Relaxed structures from a DFT study of Zr on Si's site next to a vacancy of O in SiO2 (P3221)

They can include metastable forms, forms that only their symmetry keeps from distorting, and reference structures, such as a clean host or a free molecule. Many lattices were held, and may come from another functional. Learned potentials proposed many of the starting structures, and made any amorphous part.

A supercell with the defect (95 O, 47 Si and 1 Zr atoms, charge +1, net moment 1 μB), relaxed in HSE06:
143
Lattice="-12.2981 4.2602 0 -2.4596 -12.7805 0 7.3788 4.2602 10.8321" pbc="T T T"
Si -6.055 -10.515 0
Si -11.029 -2.057 0.012
Zr -13.192 -6.061 0.121
O -2.183 -6.032 0.625
O -4.63 -1.797 0.644
O -7.079 2.441 0.633
O -12.012 2.476 0.622
O -4.598 -10.279 0.652
O -7.059 -5.985 0.681
O -9.592 -1.788 0.676
O -9.507 -6.798 1.104
O -12.047 -2.616 1.142
O -7.103 -2.498 1.136
O -4.616 -6.743 1.177
O -2.172 -2.511 1.172
O -9.553 1.757 1.167
O -4.599 1.786 1.167
O -2.171 -10.945 1.363
Si -1.197 -6.556 1.788
Si -6.059 -6.507 1.842
Si -3.632 -2.283 1.814
Si -8.537 -2.247 1.808
Si -11.021 1.977 1.788
Si -6.062 1.989 1.8
Si -3.692 -10.757 1.895
Si -10.827 -6.56 1.942
O -1.719 -7.969 2.398
O -11.586 -7.891 2.377
O 0.759 -3.655 2.447
O -6.597 -7.894 2.453
O -4.14 -3.661 2.474
O -9.029 -3.637 2.469
O -6.551 0.61 2.466
O -1.751 0.625 2.474
O 1.323 -1.135 2.929
O -6.031 3.143 2.931
O -3.669 -9.626 3.046
O -1.077 -5.454 2.956
O -6.003 -5.406 3.016
O -3.583 -1.167 2.98
O -8.45 -1.127 2.962
O -10.83 -5.425 3.05
Si -7.543 -8.522 3.599
Si -2.653 -8.514 3.617
Si -0.164 -4.291 3.609
Si -7.504 0.003 3.616
Si -2.658 -0.03 3.635
Si -10.055 4.255 3.585
Si -5.07 -4.255 3.651
Si -9.905 -4.226 3.677
O -8.493 -7.37 4.219
O -3.513 -7.311 4.23
O -8.442 1.154 4.241
O 1.352 1.163 4.217
O -1.103 -3.161 4.269
O -10.885 -3.126 4.296
O -6.001 -3.109 4.291
O -3.588 1.102 4.299
O -9.069 3.661 4.697
O -1.699 -9.139 4.759
O -8.971 -4.863 4.813
O -4.149 -4.859 4.829
O 0.781 -4.899 4.765
O -6.584 -0.613 4.787
O -1.678 -0.647 4.757
O -4.164 3.627 4.761
Si -8.52 -6.288 5.423
Si 1.31 -6.253 5.447
Si -3.604 -6.244 5.437
Si -6.069 -1.986 5.448
Si -1.142 -2.016 5.407
Si -8.522 2.301 5.369
Si -3.643 2.254 5.424
Si 1.276 2.26 5.406
O 0.323 -1.768 6.03
O 2.731 2.49 6.05
O -7.064 2.629 5.97
O -7.061 -6.118 6.064
O -2.154 -5.999 6.083
O -4.615 -1.753 6.111
O -9.543 -1.729 6.104
O -2.19 2.505 6.068
O 0.266 1.728 6.541
O -4.596 -6.825 6.572
O 0.298 -6.774 6.586
O -7.077 -2.464 6.613
O -2.127 -2.469 6.602
O 2.792 -2.442 6.552
O -4.65 1.782 6.592
O -7.102 6.016 6.554
Si -6.051 -6.602 7.221
Si -1.153 -6.518 7.235
Si -3.592 -2.299 7.23
Si 1.33 -2.245 7.199
Si -1.178 1.98 7.207
Si 3.748 2.009 7.21
Si -6.127 2.07 7.157
Si -8.532 -2.233 7.258
O -6.765 0.698 7.705
O -4.057 -3.734 7.796
O 0.834 -3.642 7.834
O -1.726 0.591 7.83
O -1.696 -7.894 7.868
O 3.261 -7.882 7.891
O 3.237 0.632 7.866
O -4.116 4.817 7.896
O -5.974 -5.461 8.361
O -1.05 -5.397 8.391
O 3.831 -5.388 8.44
O 1.376 -1.136 8.373
O -6.062 3.127 8.371
O -1.067 3.069 8.388
O 3.83 3.142 8.352
O -3.545 -1.241 8.477
Si -7.622 0.143 8.946
Si 2.309 -8.519 9.027
Si -4.99 -4.348 8.958
Si -0.09 -4.262 9.002
Si -2.6 -0.036 9.019
Si 2.293 0.021 9.022
Si -5.096 4.229 9.035
Si -0.152 4.233 9.023
O -5.832 -3.132 9.612
O -1.012 -3.103 9.646
O 3.712 -3.013 9.603
O 1.335 1.158 9.639
O 1.38 -7.38 9.681
O -3.563 1.057 9.703
O -1.124 5.336 9.68
O -6.019 5.381 9.671
O -6.568 -0.293 10.106
O -4.084 -4.931 10.156
O 0.833 -4.87 10.175
O -1.65 -0.621 10.188
O 3.206 -0.554 10.226
O -4.197 3.567 10.202
O 0.798 3.649 10.187
O 5.688 3.619 10.185
Si -1.08 -1.992 10.796
Si 3.723 -1.953 10.826
Si 6.2 2.239 10.829
Si 1.296 2.257 10.82
Si -1.155 6.462 10.83
